Relaxed crystal structures

Au(NO2)(NO3)4 (P21/c), relaxed in HSE06+D3:
{"group": "P2_1/c", "cell": {"a": 7.696, "b": 8.165, "c": 9.437, "beta": 118.11}, "sites": [["Au", "2a", 0, 0, 0], ["N", "2d", 0.5, 0, 0.5], ["N", "4e", 0.1392, 0.0679, 0.7777], ["N", "4e", 0.3056, 0.7359, 0.6389], ["O", "4e", 0.0251, 0.5412, 0.2084], ["O", "4e", 0.1719, 0.109, 0.925], ["O", "4e", 0.2324, 0.1467, 0.7292], ["O", "4e", 0.2322, 0.6077, 0.6795], ["O", "4e", 0.2465, 0.735, 0.998], ["O", "4e", 0.389, 0.093, 0.4873], ["O", "4e", 0.4289, 0.6882, 0.2498]]}

Au3(NO2)4(NO3)16As (P-1), relaxed in HSE06+D3:
{"group": "P-1", "cell": {"a": 9.325, "b": 11.284, "c": 11.284, "alpha": 94.24, "beta": 107.33, "gamma": 108.05}, "sites": [["Au", "1a", 0, 0, 0], ["Au", "2i", 0.4899, 0.7422, 0.2456], ["As", "1g", 0, 0.5, 0.5], ["N", "1b", 0, 0, 0.5], ["N", "1c", 0, 0.5, 0], ["N", "2i", 0.1275, 0.0385, 0.2663], ["N", "2i", 0.1335, 0.5384, 0.7531], ["N", "2i", 0.2229, 0.4, 0.4812], ["N", "2i", 0.2327, 0.9007, 0.9712], ["N", "2i", 0.2785, 0.7948, 0.358], ["N", "2i", 0.2939, 0.3016, 0.8667], ["N", "2i", 0.3418, 0.4742, 0.2156], ["N", "2i", 0.3643, 0.99, 0.7196], ["N", "2i", 0.4991, 0.245, 0.2473], ["O", "2i", 0.0066, 0.5365, 0.3047], ["O", "2i", 0.0101, 0.1007, 0.5147], ["O", "2i", 0.0127, 0.017, 0.7516], ["O", "2i", 0.0137, 0.6014, 0.0177], ["O", "2i", 0.08, 0.342, 0.4813], ["O", "2i", 0.0835, 0.8622, 0.9744], ["O", "2i", 0.1732, 0.0674, 0.1681], ["O", "2i", 0.1957, 0.5535, 0.8655], ["O", "2i", 0.2059, 0.598, 0.685], ["O", "2i", 0.2082, 0.7921, 0.2488], ["O", "2i", 0.2233, 0.2988, 0.7575], ["O", "2i", 0.2274, 0.3806, 0.1996], ["O", "2i", 0.2337, 0.0723, 0.3671], ["O", "2i", 0.2354, 0.8109, 0.4465], ["O", "2i", 0.2475, 0.3113, 0.9545], ["O", "2i", 0.2511, 0.8939, 0.6966], ["O", "2i", 0.259, 0.5155, 0.4804], ["O", "2i", 0.2872, 0.8175, 0.9676], ["O", "2i", 0.2973, 0.0112, 0.9708], ["O", "2i", 0.307, 0.577, 0.1886], ["O", "2i", 0.3113, 0.3423, 0.4816], ["O", "2i", 0.3279, 0.0927, 0.6961], ["O", "2i", 0.4204, 0.7795, 0.3893], ["O", "2i", 0.4403, 0.2945, 0.8984], ["O", "2i", 0.4806, 0.4819, 0.2513], ["O", "2i", 0.4863, 0.2357, 0.1461], ["O", "2i", 0.4901, 0.7467, 0.6518], ["O", "2i", 0.4961, 0.0002, 0.2402]]}

Au3Al(NO2)4(NO3)16 (P-1), relaxed in HSE06+D3:
{"group": "P-1", "cell": {"a": 9.318, "b": 11.188, "c": 11.257, "alpha": 93.91, "beta": 107.85, "gamma": 108.52}, "sites": [["Au", "1a", 0, 0, 0], ["Au", "2i", 0.4908, 0.7414, 0.2456], ["Al", "1g", 0, 0.5, 0.5], ["N", "1b", 0, 0, 0.5], ["N", "1c", 0, 0.5, 0], ["N", "2i", 0.1099, 0.5329, 0.7231], ["N", "2i", 0.1303, 0.0338, 0.2671], ["N", "2i", 0.2282, 0.3978, 0.4839], ["N", "2i", 0.2319, 0.8984, 0.9739], ["N", "2i", 0.2846, 0.7973, 0.3614], ["N", "2i", 0.3008, 0.3111, 0.87], ["N", "2i", 0.3396, 0.4708, 0.2171], ["N", "2i", 0.3615, 0.9883, 0.7209], ["N", "2i", 0.4969, 0.7532, 0.7466], ["O", "2i", 0.0114, 0.0205, 0.7514], ["O", "2i", 0.0118, 0.1021, 0.5095], ["O", "2i", 0.0125, 0.6019, 0.019], ["O", "2i", 0.0283, 0.5469, 0.3421], ["O", "2i", 0.081, 0.86, 0.9744], ["O", "2i", 0.0821, 0.3713, 0.4875], ["O", "2i", 0.1656, 0.5513, 0.8359], ["O", "2i", 0.1756, 0.066, 0.1691], ["O", "2i", 0.1845, 0.5932, 0.6548], ["O", "2i", 0.2082, 0.7896, 0.2514], ["O", "2i", 0.2248, 0.376, 0.2021], ["O", "2i", 0.2261, 0.3048, 0.7601], ["O", "2i", 0.2382, 0.0636, 0.3679], ["O", "2i", 0.247, 0.8178, 0.4517], ["O", "2i", 0.248, 0.8908, 0.7001], ["O", "2i", 0.2599, 0.3277, 0.9597], ["O", "2i", 0.2767, 0.3097, 0.4844], ["O", "2i", 0.2853, 0.8138, 0.9724], ["O", "2i", 0.2989, 0.0099, 0.9736], ["O", "2i", 0.3032, 0.5071, 0.4794], ["O", "2i", 0.3046, 0.5746, 0.1907], ["O", "2i", 0.3245, 0.0919, 0.6991], ["O", "2i", 0.4272, 0.7828, 0.391], ["O", "2i", 0.4452, 0.2996, 0.9005], ["O", "2i", 0.4793, 0.4793, 0.2513], ["O", "2i", 0.494, 0.7473, 0.6474], ["O", "2i", 0.4979, 0.0014, 0.2422], ["O", "2i", 0.4996, 0.2407, 0.1539]]}

HoAu3(NO2)4(NO3)16 (P-1), relaxed in HSE06+D3:
{"group": "P-1", "cell": {"a": 9.306, "b": 11.13, "c": 11.345, "alpha": 91.82, "beta": 107.87, "gamma": 106.5}, "sites": [["Ho", "1a", 0, 0, 0], ["Au", "1g", 0, 0.5, 0.5], ["Au", "2i", 0.4814, 0.7488, 0.2345], ["N", "1b", 0, 0, 0.5], ["N", "1c", 0, 0.5, 0], ["N", "2i", 0.1237, 0.7663, 0.5338], ["N", "2i", 0.1501, 0.2642, 0.0507], ["N", "2i", 0.2244, 0.976, 0.8918], ["N", "2i", 0.2332, 0.4673, 0.4029], ["N", "2i", 0.2496, 0.8574, 0.2579], ["N", "2i", 0.2895, 0.3588, 0.7952], ["N", "2i", 0.3432, 0.7122, 0.9695], ["N", "2i", 0.3857, 0.2145, 0.5018], ["N", "2i", 0.497, 0.746, 0.7422], ["O", "2i", 0.0026, 0.9935, 0.4032], ["O", "2i", 0.0076, 0.2162, 0.984], ["O", "2i", 0.011, 0.5153, 0.0996], ["O", "2i", 0.0163, 0.2479, 0.5147], ["O", "2i", 0.0849, 0.978, 0.8317], ["O", "2i", 0.0859, 0.4756, 0.3646], ["O", "2i", 0.1704, 0.666, 0.5616], ["O", "2i", 0.1876, 0.7508, 0.2715], ["O", "2i", 0.1916, 0.9428, 0.2471], ["O", "2i", 0.2177, 0.1871, 0.1029], ["O", "2i", 0.2181, 0.3758, 0.0638], ["O", "2i", 0.225, 0.2493, 0.7985], ["O", "2i", 0.2283, 0.8661, 0.5612], ["O", "2i", 0.2319, 0.6934, 0.8752], ["O", "2i", 0.237, 0.4456, 0.7981], ["O", "2i", 0.2545, 0.976, 0.0072], ["O", "2i", 0.2775, 0.185, 0.4043], ["O", "2i", 0.2878, 0.4621, 0.3204], ["O", "2i", 0.2961, 0.4648, 0.5125], ["O", "2i", 0.3051, 0.6876, 0.0721], ["O", "2i", 0.3185, 0.9748, 0.8397], ["O", "2i", 0.3442, 0.1889, 0.6023], ["O", "2i", 0.3977, 0.8905, 0.2563], ["O", "2i", 0.4361, 0.3925, 0.7885], ["O", "2i", 0.4758, 0.7372, 0.4859], ["O", "2i", 0.4818, 0.7487, 0.9783], ["O", "2i", 0.4876, 0.6445, 0.7342], ["O", "2i", 0.4974, 0.1533, 0.2523]]}

YAu3(NO2)4(NO3)16 (P-1), relaxed in HSE06+D3:
{"group": "P-1", "cell": {"a": 9.313, "b": 11.122, "c": 11.348, "alpha": 91.7, "beta": 107.86, "gamma": 106.37}, "sites": [["Y", "1a", 0, 0, 0], ["Au", "1g", 0, 0.5, 0.5], ["Au", "2i", 0.4809, 0.7492, 0.2346], ["N", "1b", 0, 0, 0.5], ["N", "1c", 0, 0.5, 0], ["N", "2i", 0.1234, 0.7662, 0.5337], ["N", "2i", 0.1515, 0.2656, 0.0512], ["N", "2i", 0.225, 0.9752, 0.891], ["N", "2i", 0.2329, 0.4666, 0.403], ["N", "2i", 0.2476, 0.8572, 0.256], ["N", "2i", 0.289, 0.3579, 0.7942], ["N", "2i", 0.3437, 0.7119, 0.9698], ["N", "2i", 0.3874, 0.214, 0.5021], ["N", "2i", 0.4965, 0.7459, 0.7424], ["O", "2i", 0.0045, 0.9947, 0.4037], ["O", "2i", 0.0085, 0.2187, 0.9864], ["O", "2i", 0.0109, 0.5149, 0.0996], ["O", "2i", 0.0164, 0.2476, 0.5146], ["O", "2i", 0.0859, 0.4755, 0.3647], ["O", "2i", 0.0857, 0.9774, 0.8312], ["O", "2i", 0.17, 0.6657, 0.5613], ["O", "2i", 0.1862, 0.7507, 0.2701], ["O", "2i", 0.1886, 0.9423, 0.2437], ["O", "2i", 0.2193, 0.1879, 0.1022], ["O", "2i", 0.22, 0.3771, 0.0638], ["O", "2i", 0.2251, 0.2483, 0.7978], ["O", "2i", 0.2279, 0.8658, 0.5608], ["O", "2i", 0.2328, 0.6925, 0.8753], ["O", "2i", 0.236, 0.4445, 0.7967], ["O", "2i", 0.2554, 0.9749, 0.0063], ["O", "2i", 0.2799, 0.1839, 0.4044], ["O", "2i", 0.2873, 0.4609, 0.3205], ["O", "2i", 0.2957, 0.464, 0.5125], ["O", "2i", 0.3054, 0.6875, 0.0723], ["O", "2i", 0.3189, 0.9739, 0.8387], ["O", "2i", 0.3456, 0.188, 0.6023], ["O", "2i", 0.3958, 0.8906, 0.2554], ["O", "2i", 0.4355, 0.3917, 0.7874], ["O", "2i", 0.4745, 0.7368, 0.4854], ["O", "2i", 0.4821, 0.7489, 0.9788], ["O", "2i", 0.4872, 0.6444, 0.7346], ["O", "2i", 0.4978, 0.1533, 0.2522]]}

Au3(BN4O12)(NO2)4(NO3)12 (P-1), relaxed in HSE06+D3:
{"group": "P-1", "cell": {"a": 9.273, "b": 11.159, "c": 11.247, "alpha": 94.53, "beta": 107.93, "gamma": 108.24}, "sites": [["Au", "1a", 0, 0, 0], ["Au", "2i", 0.4925, 0.7422, 0.2458], ["B", "1g", 0, 0.5, 0.5], ["N", "1b", 0, 0, 0.5], ["N", "1c", 0, 0.5, 0], ["N", "2i", 0.0917, 0.5264, 0.7023], ["N", "2i", 0.1313, 0.038, 0.2677], ["N", "2i", 0.2197, 0.4065, 0.4854], ["N", "2i", 0.232, 0.8954, 0.9753], ["N", "2i", 0.2906, 0.8043, 0.3647], ["N", "2i", 0.3006, 0.3142, 0.8705], ["N", "2i", 0.3418, 0.4714, 0.2192], ["N", "2i", 0.3616, 0.9873, 0.7228], ["N", "2i", 0.4913, 0.7517, 0.7446], ["O", "2i", 0.0074, 0.1015, 0.5104], ["O", "2i", 0.0107, 0.0184, 0.7518], ["O", "2i", 0.0121, 0.6022, 0.0191], ["O", "2i", 0.0433, 0.554, 0.3704], ["O", "2i", 0.0716, 0.3866, 0.4885], ["O", "2i", 0.0807, 0.8585, 0.9758], ["O", "2i", 0.1412, 0.5432, 0.8155], ["O", "2i", 0.168, 0.5886, 0.6367], ["O", "2i", 0.1767, 0.0691, 0.1696], ["O", "2i", 0.2089, 0.7904, 0.2544], ["O", "2i", 0.2235, 0.3037, 0.76], ["O", "2i", 0.2272, 0.3765, 0.2051], ["O", "2i", 0.2393, 0.0707, 0.3694], ["O", "2i", 0.2488, 0.8892, 0.7031], ["O", "2i", 0.255, 0.3112, 0.4831], ["O", "2i", 0.2589, 0.8324, 0.4564], ["O", "2i", 0.2614, 0.3348, 0.9605], ["O", "2i", 0.2848, 0.8098, 0.974], ["O", "2i", 0.3, 0.0067, 0.9749], ["O", "2i", 0.3053, 0.5125, 0.4841], ["O", "2i", 0.3057, 0.5751, 0.1929], ["O", "2i", 0.3227, 0.0904, 0.7012], ["O", "2i", 0.433, 0.788, 0.3928], ["O", "2i", 0.446, 0.303, 0.9013], ["O", "2i", 0.4823, 0.4802, 0.2524], ["O", "2i", 0.4912, 0.7471, 0.6461], ["O", "2i", 0.4916, 0.7563, 0.8435], ["O", "2i", 0.4968, 0.0014, 0.2416]]}

BiAu3(NO2)4(NO3)16 (P-1), relaxed in HSE06+D3:
{"group": "P-1", "cell": {"a": 9.351, "b": 11.108, "c": 11.356, "alpha": 91.9, "beta": 107.91, "gamma": 106.04}, "sites": [["Bi", "1a", 0, 0, 0], ["Au", "1g", 0, 0.5, 0.5], ["Au", "2i", 0.481, 0.7507, 0.2356], ["N", "1b", 0, 0, 0.5], ["N", "1c", 0, 0.5, 0], ["N", "2i", 0.1233, 0.7661, 0.5339], ["N", "2i", 0.1583, 0.2735, 0.0518], ["N", "2i", 0.23, 0.4636, 0.4017], ["N", "2i", 0.2322, 0.9735, 0.8896], ["N", "2i", 0.2452, 0.8558, 0.2557], ["N", "2i", 0.2865, 0.3549, 0.7906], ["N", "2i", 0.3457, 0.7116, 0.9709], ["N", "2i", 0.3888, 0.2136, 0.5011], ["N", "2i", 0.4942, 0.7434, 0.7419], ["O", "2i", 0.0093, 0.996, 0.4052], ["O", "2i", 0.0111, 0.5125, 0.0998], ["O", "2i", 0.0139, 0.2302, 0.9919], ["O", "2i", 0.0158, 0.2469, 0.5134], ["O", "2i", 0.0841, 0.4736, 0.3642], ["O", "2i", 0.0936, 0.9749, 0.8276], ["O", "2i", 0.1696, 0.6651, 0.5607], ["O", "2i", 0.1842, 0.9399, 0.2432], ["O", "2i", 0.1857, 0.7488, 0.2692], ["O", "2i", 0.2242, 0.2454, 0.7947], ["O", "2i", 0.2262, 0.1952, 0.1015], ["O", "2i", 0.2275, 0.8651, 0.5609], ["O", "2i", 0.2291, 0.3841, 0.0613], ["O", "2i", 0.232, 0.4411, 0.7914], ["O", "2i", 0.2357, 0.6911, 0.8758], ["O", "2i", 0.2614, 0.971, 0.0046], ["O", "2i", 0.2823, 0.183, 0.4031], ["O", "2i", 0.2825, 0.4559, 0.3185], ["O", "2i", 0.2939, 0.4622, 0.5112], ["O", "2i", 0.307, 0.6884, 0.0731], ["O", "2i", 0.3276, 0.9747, 0.8386], ["O", "2i", 0.3472, 0.186, 0.6009], ["O", "2i", 0.393, 0.8908, 0.2563], ["O", "2i", 0.433, 0.3894, 0.7856], ["O", "2i", 0.4741, 0.7355, 0.4857], ["O", "2i", 0.4825, 0.6413, 0.7334], ["O", "2i", 0.4835, 0.7489, 0.9805], ["O", "2i", 0.498, 0.1553, 0.2521]]}

Au3Sb(NO2)4(NO3)16 (P-1), relaxed in HSE06+D3:
{"group": "P-1", "cell": {"a": 9.349, "b": 11.168, "c": 11.32, "alpha": 92.66, "beta": 107.94, "gamma": 106.66}, "sites": [["Au", "1a", 0, 0, 0], ["Au", "2i", 0.4848, 0.2482, 0.7376], ["Sb", "1g", 0, 0.5, 0.5], ["N", "1b", 0, 0, 0.5], ["N", "1c", 0, 0.5, 0], ["N", "2i", 0.1249, 0.2665, 0.035], ["N", "2i", 0.1521, 0.7691, 0.5484], ["N", "2i", 0.2304, 0.9654, 0.9013], ["N", "2i", 0.2305, 0.4755, 0.3951], ["N", "2i", 0.2561, 0.3543, 0.7687], ["N", "2i", 0.2872, 0.8584, 0.294], ["N", "2i", 0.3449, 0.2124, 0.4714], ["N", "2i", 0.3786, 0.7161, 0.9972], ["N", "2i", 0.4953, 0.244, 0.242], ["O", "2i", 0.0004, 0.5095, 0.0978], ["O", "2i", 0.0079, 0.7213, 0.4849], ["O", "2i", 0.0122, 0.014, 0.6005], ["O", "2i", 0.0148, 0.7482, 0.0139], ["O", "2i", 0.0833, 0.9726, 0.8634], ["O", "2i", 0.0908, 0.4755, 0.3325], ["O", "2i", 0.1711, 0.1665, 0.0617], ["O", "2i", 0.1941, 0.2461, 0.777], ["O", "2i", 0.1999, 0.4395, 0.7654], ["O", "2i", 0.2213, 0.694, 0.601], ["O", "2i", 0.2212, 0.8802, 0.5587], ["O", "2i", 0.2226, 0.7489, 0.2963], ["O", "2i", 0.2299, 0.3664, 0.0638], ["O", "2i", 0.2333, 0.1938, 0.3767], ["O", "2i", 0.2347, 0.9446, 0.2968], ["O", "2i", 0.2597, 0.474, 0.5104], ["O", "2i", 0.2691, 0.6883, 0.9], ["O", "2i", 0.2833, 0.9586, 0.818], ["O", "2i", 0.2948, 0.9654, 0.0114], ["O", "2i", 0.3075, 0.1876, 0.574], ["O", "2i", 0.3256, 0.477, 0.3438], ["O", "2i", 0.3393, 0.69, 0.0984], ["O", "2i", 0.4027, 0.3889, 0.7642], ["O", "2i", 0.434, 0.8926, 0.2889], ["O", "2i", 0.4818, 0.142, 0.2331], ["O", "2i", 0.4831, 0.2369, 0.9911], ["O", "2i", 0.483, 0.2493, 0.4803], ["O", "2i", 0.4946, 0.6546, 0.7512]]}

Au3Ga(NO2)4(NO3)16 (P-1), relaxed in HSE06+D3:
{"group": "P-1", "cell": {"a": 9.327, "b": 11.21, "c": 11.259, "alpha": 93.79, "beta": 107.7, "gamma": 108.53}, "sites": [["Au", "1a", 0, 0, 0], ["Au", "2i", 0.4903, 0.7415, 0.2454], ["Ga", "1g", 0, 0.5, 0.5], ["N", "1b", 0, 0, 0.5], ["N", "1c", 0, 0.5, 0], ["N", "2i", 0.1175, 0.5351, 0.732], ["N", "2i", 0.1295, 0.0338, 0.2669], ["N", "2i", 0.2275, 0.3973, 0.4831], ["N", "2i", 0.2321, 0.8995, 0.9732], ["N", "2i", 0.2823, 0.7957, 0.3601], ["N", "2i", 0.2993, 0.3085, 0.8693], ["N", "2i", 0.3397, 0.4715, 0.2168], ["N", "2i", 0.362, 0.9886, 0.7204], ["N", "2i", 0.4985, 0.7539, 0.7483], ["O", "2i", 0.0118, 0.0203, 0.7512], ["O", "2i", 0.0127, 0.1021, 0.5098], ["O", "2i", 0.0129, 0.6017, 0.0188], ["O", "2i", 0.0221, 0.5426, 0.33], ["O", "2i", 0.0805, 0.3648, 0.4874], ["O", "2i", 0.0816, 0.8608, 0.9744], ["O", "2i", 0.1748, 0.0658, 0.1688], ["O", "2i", 0.1753, 0.5531, 0.8449], ["O", "2i", 0.1928, 0.5941, 0.6636], ["O", "2i", 0.2082, 0.79, 0.2503], ["O", "2i", 0.2249, 0.3768, 0.2013], ["O", "2i", 0.2258, 0.3035, 0.7597], ["O", "2i", 0.237, 0.0638, 0.3675], ["O", "2i", 0.2428, 0.8141, 0.4498], ["O", "2i", 0.2483, 0.8915, 0.699], ["O", "2i", 0.257, 0.323, 0.9586], ["O", "2i", 0.2811, 0.3126, 0.4833], ["O", "2i", 0.286, 0.8155, 0.9715], ["O", "2i", 0.2964, 0.5077, 0.4783], ["O", "2i", 0.2983, 0.0109, 0.9727], ["O", "2i", 0.3049, 0.5751, 0.1898], ["O", "2i", 0.3255, 0.0922, 0.6983], ["O", "2i", 0.4248, 0.7812, 0.3903], ["O", "2i", 0.444, 0.2979, 0.9], ["O", "2i", 0.4791, 0.48, 0.2521], ["O", "2i", 0.4939, 0.7478, 0.6488], ["O", "2i", 0.4956, 0.2395, 0.1516], ["O", "2i", 0.4979, 0.0013, 0.2419]]}
